Relaxed structures: Pnnm FeP2(101) on P42/nmc HfO2(001)

2 cells of FeP2(101) on 5 of HfO2(001), with [1-1-1] along [120]; the film is strained by +0.4% and +0.3% in the plane and +0.1% along its normal. The learned potential PET-MAD placed the film on the substrate, for up to three pairs of terminations. DFT then relaxed up to 6 Å on each side of the interface, with the rest of the substrate held and the rest of the film rigid, and the same atoms of each slab alone.

The interface (40 Fe, 35 Hf, 70 O and 80 P atoms), relaxed in r2SCAN+rVV10:
225
Lattice="3.5642 7.1284 0 -7.1284 3.5642 0 0 0 56" pbc="T T F"
O -5.373 3.572 7.468
O -1.809 3.572 7.468
O 1.755 3.572 7.468
O -1.809 7.136 7.468
O 1.755 7.136 7.468
Hf -1.805 1.789 8.413
Hf -5.369 5.354 8.413
Hf -1.805 5.354 8.413
Hf 1.76 5.354 8.413
Hf -1.805 8.918 8.413
O -0.022 1.791 9.346
O -3.586 5.355 9.346
O -0.022 5.355 9.346
O -3.586 8.92 9.346
O -0.022 8.92 9.346
O -5.367 3.571 10.078
O -1.803 3.571 10.078
O 1.761 3.571 10.078
O -1.803 7.135 10.078
O 1.761 7.135 10.078
Hf -3.588 3.565 11.051
Hf -0.024 3.565 11.051
Hf -3.588 7.129 11.051
Hf -0.024 7.129 11.051
Hf 3.541 7.129 11.051
O -0.004 1.783 12.049
O -3.569 5.347 12.049
O -0.004 5.347 12.049
O -3.569 8.911 12.049
O -0.004 8.911 12.049
O -5.345 3.564 12.647
O -1.78 3.564 12.647
O -5.345 7.129 12.647
O -1.78 7.129 12.647
O 1.784 7.129 12.647
Hf -1.782 1.782 13.661
Hf -5.346 5.346 13.661
Hf -1.782 5.346 13.661
Hf 1.782 5.346 13.661
Hf -1.782 8.911 13.661
O -3.564 1.782 14.699
O 0 1.782 14.699
O -3.564 5.346 14.699
O 0 5.346 14.699
O -3.564 8.911 14.699
O -5.346 3.564 15.198
O -1.782 3.564 15.198
O 1.782 3.564 15.198
O -1.782 7.128 15.198
O 1.782 7.128 15.198
Hf 0 0 16.237
Hf -3.564 3.564 16.237
Hf 0 3.564 16.237
Hf -3.564 7.128 16.237
Hf 0 7.128 16.237
O -3.564 1.782 17.275
O 0 1.782 17.275
O -3.564 5.346 17.275
O 0 5.346 17.275
O -3.564 8.911 17.275
O -5.346 3.564 17.775
O -1.782 3.564 17.775
O 1.782 3.564 17.775
O -1.782 7.128 17.775
O 1.782 7.128 17.775
Hf -1.782 1.782 18.813
Hf -5.346 5.346 18.813
Hf -1.782 5.346 18.813
Hf 1.782 5.346 18.813
Hf -1.782 8.911 18.813
O 0.003 1.807 19.83
O 0.009 5.321 19.832
O -3.554 8.889 19.836
O -0.01 8.906 19.825
O -3.565 5.342 19.854
O 1.811 7.126 20.337
O -5.345 3.568 20.369
O -1.776 3.574 20.391
O -1.754 7.098 20.404
O -5.312 7.109 20.489
Hf -0.027 3.549 21.414
Hf -3.587 3.574 21.378
Hf -3.52 7.083 21.443
Hf 0.043 7.147 21.413
Hf 3.56 7.118 21.385
O -3.172 1.835 22.294
O 0.171 1.756 22.389
O 0.248 5.343 22.387
O -3.507 8.881 22.397
O -3.358 5.305 22.46
O 1.93 7.142 22.931
O -5.129 3.441 23.027
O -1.538 7.225 23.031
O -1.469 3.644 23.112
O -5.005 6.99 23.327
Hf -1.695 1.805 23.845
Hf 2.009 5.343 23.852
Hf -5.041 5.102 24.123
Hf -1.609 5.465 24.053
Hf -1.725 8.889 24.327
O 0.094 1.935 24.932
O 0.289 5.299 24.948
O 0.225 8.727 24.92
O -3.247 4.928 25.01
O -3.631 9.506 24.961
P -2.074 7.211 26.384
P -5.247 3.33 26.52
P -0.195 1.798 26.634
P 0.025 4.943 26.606
Fe -2.176 4.996 26.922
Fe -0.33 8.573 26.923
Fe 3.263 6.751 27.007
Fe 1.392 3.232 27.117
P -2.174 2.808 27.248
P 1.017 6.839 27.301
P -3.943 8.113 27.289
P -4.345 5.098 27.424
P -1.66 5.899 28.871
P -1.269 8.99 28.854
P 0.118 0.527 28.955
P 0.504 3.645 29.002
Fe -1.7 3.678 29.282
Fe 0.086 7.253 29.302
Fe -3.476 9.014 29.305
Fe -5.262 5.469 29.372
P -1.75 1.48 29.725
P -3.915 3.726 29.723
P 1.449 5.528 29.728
P -3.52 6.826 29.726
P 0.92 2.399 31.316
P -1.245 4.648 31.273
P -0.858 7.749 31.272
P -3.018 9.987 31.282
Fe -1.283 2.448 31.691
Fe -4.847 4.228 31.693
Fe 0.499 6.01 31.693
Fe -3.065 7.794 31.691
P -3.494 2.491 32.097
P 1.852 4.273 32.097
P -3.103 5.588 32.098
P 2.244 7.37 32.098
P -0.832 3.409 33.659
P -5.786 4.722 33.662
P -0.44 6.504 33.662
P -2.614 8.755 33.659
Fe -0.868 1.202 34.067
Fe -4.432 2.982 34.07
Fe 0.915 4.765 34.07
Fe -2.65 6.548 34.067
P -2.687 4.342 34.474
P 2.659 6.124 34.474
P -4.861 6.591 34.473
P 0.485 8.374 34.473
P -0.417 2.163 36.036
P -5.371 3.476 36.038
P -0.025 5.258 36.038
P -2.199 7.509 36.036
Fe 1.33 3.519 36.447
Fe -2.235 5.303 36.444
Fe 3.111 7.085 36.444
Fe -0.452 8.865 36.447
P -4.446 5.346 36.85
P 0.9 7.128 36.85
P -2.272 3.096 36.851
P -4.054 8.443 36.851
P -0.002 0.917 38.413
P 0.39 4.012 38.415
P -1.784 6.264 38.413
P -1.392 9.359 38.415
Fe -1.82 4.057 38.821
Fe -5.383 5.837 38.823
Fe -0.037 7.62 38.823
Fe -3.602 9.403 38.821
P -1.857 1.851 39.227
P -4.031 4.1 39.227
P 1.315 5.882 39.227
P -3.639 7.197 39.227
P 0.806 2.767 40.792
P -1.368 5.018 40.789
P -0.976 8.113 40.792
P -3.151 10.364 40.789
Fe -1.405 2.811 41.197
Fe -4.968 4.592 41.2
Fe 0.378 6.374 41.2
Fe -3.187 8.158 41.197
P -3.616 2.854 41.603
P 1.731 4.636 41.603
P -3.224 5.951 41.604
P 2.123 7.733 41.604
P -0.953 3.772 43.166
P -5.907 5.085 43.168
P -0.561 6.867 43.168
P -2.735 9.119 43.166
Fe -0.989 1.566 43.574
Fe -4.553 3.346 43.576
Fe 0.793 5.128 43.576
Fe -2.771 6.912 43.574
P -3.2 1.609 43.98
P -2.809 4.705 43.981
P 2.538 6.487 43.981
P -4.982 6.955 43.98
P -0.519 2.519 45.537
P -5.502 3.826 45.537
P -0.156 5.608 45.537
P -2.301 7.865 45.537
Fe -0.57 0.333 45.919
Fe -4.148 2.112 45.919
Fe 1.198 3.894 45.919
Fe -2.352 5.679 45.919
P -2.385 3.469 46.325
P -4.578 5.709 46.321
P 0.769 7.491 46.321
P -4.167 8.815 46.325
P -0.078 1.238 48.082
P -5.082 2.541 48.08
P 0.264 4.323 48.08
P -1.86 6.585 48.082
Fe -1.976 4.373 48.219
Fe -5.442 6.188 48.217
Fe -0.096 7.97 48.217
Fe -3.759 9.719 48.219
P -2.031 2.233 48.559
P -4.115 4.513 48.558
P 1.232 6.295 48.558
P -3.813 7.579 48.559

The strained slab of Pnnm FeP2(101) alone (40 Fe and 80 P atoms), relaxed in r2SCAN+rVV10:
120
Lattice="3.5642 7.1284 0 -7.1284 3.5642 0 0 0 35.84" pbc="T T F"
P -0.181 1.822 6.966
P -5.225 3.11 6.965
P 0.122 4.893 6.965
P -1.963 7.168 6.967
Fe 1.445 3.204 7.3
Fe -2.009 5.023 7.3
Fe 3.338 6.805 7.3
Fe -0.337 8.55 7.3
P -2.126 2.807 7.504
P -4.26 5.066 7.504
P 1.087 6.848 7.504
P -3.908 8.153 7.504
P 0.194 0.574 9.222
P 0.57 3.669 9.222
P -1.588 5.92 9.222
P -1.212 9.015 9.222
Fe -1.64 3.693 9.607
Fe -5.181 5.483 9.608
Fe 0.165 7.265 9.608
Fe -3.422 9.04 9.607
P -1.681 1.507 10.012
P -3.837 3.759 10.012
P 1.51 5.541 10.012
P -3.463 6.853 10.013
P 0.998 2.415 11.573
P -1.177 4.66 11.572
P -0.784 7.761 11.573
P -2.959 10.006 11.572
Fe -1.217 2.464 11.981
Fe -4.781 4.245 11.983
Fe 0.565 6.027 11.983
Fe -3 7.811 11.981
P -3.429 2.507 12.387
P 1.918 4.29 12.387
P -3.037 5.604 12.388
P 2.31 7.386 12.388
P -0.766 3.425 13.949
P -2.548 8.772 13.949
P -5.72 4.738 13.952
P -0.374 6.52 13.952
Fe -0.802 1.219 14.357
Fe -4.366 2.999 14.36
Fe 0.98 4.781 14.36
Fe -2.584 6.565 14.357
P -2.622 4.358 14.764
P 2.725 6.141 14.764
P -4.795 6.608 14.763
P 0.551 8.39 14.763
P -0.351 2.18 16.326
P -5.305 3.493 16.328
P 0.041 5.275 16.328
P -2.133 7.526 16.326
Fe 1.396 3.535 16.737
Fe -2.169 5.319 16.734
Fe 3.177 7.101 16.734
Fe -0.386 8.882 16.737
P -2.206 3.113 17.141
P -4.38 5.362 17.14
P 0.966 7.144 17.14
P -3.988 8.459 17.141
P 0.064 0.934 18.703
P 0.456 4.029 18.705
P -1.718 6.28 18.703
P -1.326 9.375 18.705
Fe -1.754 4.074 19.111
Fe -5.317 5.854 19.113
Fe 0.029 7.636 19.113
Fe -3.536 9.42 19.111
P -1.791 1.867 19.518
P -3.965 4.117 19.517
P 1.381 5.899 19.517
P -3.573 7.213 19.518
P 0.872 2.783 21.082
P -1.302 5.035 21.079
P -0.911 8.13 21.082
P -3.085 10.381 21.079
Fe -1.339 2.828 21.487
Fe -4.902 4.608 21.49
Fe 0.444 6.39 21.49
Fe -3.121 8.174 21.487
P -3.55 2.871 21.893
P 1.797 4.653 21.893
P -3.158 5.968 21.894
P 2.188 7.75 21.894
P -0.887 3.789 23.456
P -5.842 5.102 23.458
P -0.495 6.884 23.458
P -2.669 9.135 23.456
Fe -0.923 1.582 23.864
Fe -4.487 3.363 23.867
Fe 0.859 5.145 23.867
Fe -2.706 6.928 23.864
P -3.135 1.625 24.27
P -2.743 4.722 24.271
P 2.604 6.504 24.271
P -4.917 6.972 24.27
P -0.453 2.535 25.827
P -5.436 3.843 25.827
P -0.09 5.625 25.827
P -2.235 7.881 25.827
Fe -0.504 0.35 26.209
Fe -4.083 2.129 26.209
Fe 1.264 3.911 26.209
Fe -2.286 5.696 26.209
P -2.319 3.486 26.616
P -4.512 5.726 26.611
P 0.835 7.508 26.611
P -4.101 8.832 26.616
P -0.012 1.255 28.372
P -5.016 2.558 28.37
P 0.33 4.34 28.37
P -1.794 6.601 28.372
Fe -1.911 4.389 28.509
Fe -5.376 6.205 28.507
Fe -0.03 7.987 28.507
Fe -3.693 9.736 28.509
P -1.965 2.25 28.849
P -4.049 4.529 28.848
P 1.298 6.311 28.848
P -3.747 7.596 28.849
